Relaxed point defects in Pb2InYCa2Te6 (C2/m)

Each is one defect in a periodic cell, named by the atoms that it adds and removes. Nearby atoms may have rearranged, and its site needn't be the most stable one. Unless it was free, the lattice is the bulk crystal's, which may come from another functional.

One interstitial H atom (Ca8HIn4Pb8Te24Y4, charge +1), loosely relaxed in r2SCAN:
49
Lattice="-6.5873 -6.7653 7.5573 -6.5873 6.7653 7.5573 -9.2873 -6.7653 -7.616" pbc="T T T"
Y -10.612 -6.795 -3.824
Ca -6.572 -4.614 -3.767
Te -9.312 -4.57 -2.063
Te -13.273 -2.262 -2.064
Te -13.158 -6.796 -2
Te -5.333 -2.28 -2.045
Pb -11.844 -9.061 -0.07
Pb -11.87 -4.53 -0.063
Pb -7.926 -2.279 -0.054
In -11.886 -0.015 -0.052
Pb -15.827 -2.207 -0.014
In -3.954 -0.029 -0.016
H -15.298 -7.775 0.711
Te -10.677 -6.782 1.945
Te -14.517 -4.619 1.882
Te -14.661 -0.025 1.939
Te -14.442 -9.081 2.01
Te -6.524 -4.56 2.001
Te -10.509 -2.277 1.957
Te -2.566 -2.258 1.991
Te -6.711 -0.033 1.95
Ca -17.171 -9.034 3.74
Y -13.196 -6.789 3.747
Ca -17.174 -4.558 3.712
Ca -13.217 -2.302 3.713
Y -9.257 -0.079 3.704
Ca -5.217 2.215 3.73
Ca -9.233 -4.54 3.761
Ca -5.251 -2.268 3.765
Te -15.718 -6.785 5.542
Te -7.753 -6.785 5.547
Te -19.855 -4.561 5.486
Te -11.938 -4.56 5.502
Te -15.914 -2.27 5.492
Te -7.938 -2.217 5.558
Te -11.74 -0.069 5.552
Te -7.906 2.144 5.561
In -6.737 0.231 7.294
Pb -6.572 -4.554 7.525
Pb -14.498 -4.54 7.535
In -14.513 -0.037 7.521
Pb -10.554 -2.318 7.558
Pb -10.634 2.251 7.595
Te -9.269 -0.029 9.465
Te -17.062 -4.556 9.565
Te -9.131 -4.555 9.554
Te -13.117 -2.261 9.568
Ca -15.827 -2.225 11.298
Y -11.804 -0.032 11.315

One interstitial H atom (Ca16HIn8Pb16Te48Y8, charge -1), relaxed in r2SCAN:
97
Lattice="15.8746 0 0.0587 -5.2374 0 15.144 5.3186 -13.5307 7.6014" pbc="T T T"
In 11.848 -0.001 0.096
Te 5.36 -2.22 1.999
Te 1.236 -0.001 2.013
Te 9.112 -0.001 2.039
Te 13.29 -2.24 2.085
Ca 6.635 -4.502 3.781
Ca 14.575 -4.534 3.83
Ca 2.683 -2.257 3.781
Ca 10.588 -2.247 3.833
Y 6.591 0.001 3.813
Y 14.564 -0.001 3.833
Te 3.928 -9.075 5.532
Te 3.935 -4.569 5.542
Te -0.008 -2.24 5.524
Te 11.857 -9.016 5.572
Te 8.08 -6.77 5.574
Te 16.022 -6.787 5.63
Te 11.87 -4.554 5.577
Te 7.88 -2.22 5.592
Te 4.067 -0.002 5.603
Te 12.041 -0.002 5.637
Pb 13.283 -11.279 7.591
Pb 5.36 -11.242 7.65
Pb 9.247 -9.079 7.553
Pb 17.253 -9.058 7.598
In 5.343 -6.768 7.579
In 13.248 -6.782 7.602
Pb 1.362 -4.516 7.565
Pb 9.283 -4.54 7.592
Pb 5.284 -2.293 7.572
Pb 13.309 -2.268 7.603
In 1.272 0 7.61
In 9.28 -0.001 7.689
Te 2.584 -6.766 9.548
Te 10.771 -2.429 9.496
Te 6.396 -0.001 9.501
Te 10.679 -11.307 9.601
Te 6.738 -8.954 9.643
Te 14.661 -9.006 9.629
Te 10.498 -6.809 9.567
Te 6.746 -4.452 9.625
Te 14.672 -4.55 9.618
Te 2.704 -2.239 9.599
Te -1.564 0 9.601
Te 18.608 -11.293 9.687
H 9.431 -0.001 10.734
Y 0.059 -6.767 11.339
Ca 8.149 -1.998 11.295
Y 11.498 -0.002 11.291
Ca 8.002 -11.276 11.383
Ca 15.907 -11.286 11.435
Ca 4.018 -8.997 11.372
Ca 11.954 -9.029 11.385
Y 7.996 -6.706 11.384
Ca 11.963 -4.576 11.392
Ca 4.025 -4.502 11.362
Ca -0.021 -2.23 11.351
Y 3.972 0 11.377
Te 5.31 -11.292 13.124
Te 1.313 -8.979 13.119
Te 9.251 -8.966 13.145
Te 1.302 -4.514 13.117
Te 9.25 -4.46 13.135
Te -2.751 -2.211 13.063
Te 5.31 -2.206 13.122
Te 13.201 -11.311 13.195
Te 13.399 -6.759 13.176
Te 5.465 -6.745 13.172
Te 1.453 -0.001 13.163
Te 9.386 -0.001 13.558
Pb 2.753 -11.266 15.145
In 2.692 -6.749 15.144
Pb -1.309 -4.45 15.095
Pb 6.696 -4.474 15.141
Pb 2.727 -2.253 15.135
In -1.328 -0.001 15.089
Pb 10.603 -11.241 15.174
Pb 6.68 -9.016 15.167
Pb 14.601 -8.991 15.194
In 10.662 -6.765 15.18
Pb 10.679 -2.291 15.25
Te 16.089 -11.103 17.1
Te 7.903 -6.764 17.149
Te -0.058 -6.722 17.108
Te 8.022 -11.29 17.199
Te 12.064 -9.081 17.228
Te 4.112 -8.981 17.16
Te 12.059 -4.579 17.243
Te 4.104 -4.526 17.17
Ca 13.466 -11.536 18.896
Ca 1.406 -8.954 18.936
Y 5.376 -6.765 18.939
Ca 5.297 -11.301 18.952
Ca 9.343 -9.029 18.964
Y 13.315 -6.827 18.984
Te 2.567 -11.32 20.665
Te 10.629 -11.325 20.724

One interstitial H atom (Ca16HIn8Pb16Te48Y8, atomic moments summing to 0.5 μB), relaxed in r2SCAN:
97
Lattice="15.8746 0 0.0587 -5.2374 0 15.144 5.3186 -13.5307 7.6014" pbc="T T T"
In 11.905 0 0.05
Te 5.356 -2.225 2.032
Te 13.293 -2.242 2.069
Ca 6.629 -4.509 3.802
Ca 14.565 -4.523 3.849
Ca 2.653 -2.233 3.795
Ca 10.59 -2.245 3.832
Y 14.549 -0.027 3.86
Te 3.927 -8.981 5.581
Te 11.883 -8.992 5.585
Te 8.077 -6.745 5.593
Te 3.924 -4.527 5.567
Te 11.863 -4.533 5.606
Te -0.039 -2.243 5.573
Te 7.886 -2.221 5.59
Te 12.024 -0.005 5.646
Te 16.009 -6.768 5.653
In 9.282 -13.518 7.616
Pb 5.31 -11.27 7.579
Pb 13.242 -11.266 7.635
Pb 9.305 -8.987 7.575
In 13.26 -6.765 7.626
In 5.331 -6.73 7.561
Pb 1.354 -4.521 7.594
Pb 9.287 -4.499 7.609
Pb 13.255 -2.262 7.633
Pb 5.311 -2.24 7.589
In 1.334 -0.027 7.621
Pb 17.227 -9.026 7.654
Te 6.732 -8.9 9.488
Te 6.52 -13.516 9.602
Te 14.467 -13.527 9.626
Te 10.667 -11.29 9.634
Te 2.588 -6.781 9.574
Te 10.52 -6.754 9.595
Te 6.705 -4.515 9.61
Te 2.742 -2.235 9.614
Te 10.679 -2.229 9.636
Te -1.409 -0.017 9.589
Te 18.632 -11.311 9.68
Te 14.65 -8.998 9.652
Te 14.656 -4.542 9.652
H 5.96 -10.223 11.302
Y 11.931 -13.518 11.413
Ca 15.92 -11.283 11.432
Ca 7.924 -11.243 11.383
Ca 4.06 -9.054 11.401
Ca 11.94 -9.009 11.41
Y 0.056 -6.776 11.371
Y 7.992 -6.734 11.377
Ca 4.011 -4.53 11.386
Ca 11.952 -4.517 11.41
Ca 0.039 -2.253 11.38
Ca 7.976 -2.237 11.392
Y 4.011 -0.002 11.392
Y 11.938 0.001 11.424
Te 1.315 -9.003 13.15
Te -2.667 -2.23 13.139
Te 9.396 -13.511 13.209
Te 13.209 -11.295 13.19
Te 9.223 -8.982 13.16
Te 5.466 -6.78 13.18
Te 13.394 -6.766 13.217
Te 1.31 -4.538 13.151
Te 9.248 -4.52 13.17
Te 5.28 -2.235 13.163
Te 5.251 -11.389 13.295
In 14.601 -13.527 15.217
Pb 2.689 -11.302 15.208
Pb 10.632 -11.266 15.189
Pb 6.673 -9.026 15.204
Pb 14.617 -9.028 15.207
In 2.703 -6.776 15.166
In 10.635 -6.762 15.19
Pb -1.271 -4.506 15.154
Pb 6.67 -4.513 15.182
Pb 2.7 -2.256 15.172
Pb 10.635 -2.25 15.203
Te -0.052 -6.764 17.147
Te 11.85 -13.524 17.19
Te 8.059 -11.312 17.205
Te 4.091 -9.002 17.197
Te 12.028 -8.991 17.216
Te 7.894 -6.767 17.175
Te 4.097 -4.532 17.186
Te 12.024 -4.529 17.221
Te 15.975 -11.301 17.258
Ca 5.36 -11.286 18.972
Ca 13.286 -11.274 19.006
Ca 1.387 -9.008 18.956
Ca 9.337 -9.017 18.979
Y 5.366 -6.761 18.961
Y 13.292 -6.762 18.993
Te 2.657 -11.29 20.732
Te 6.798 -13.529 20.781
Te 14.729 -13.525 20.812
Te 10.594 -11.3 20.769
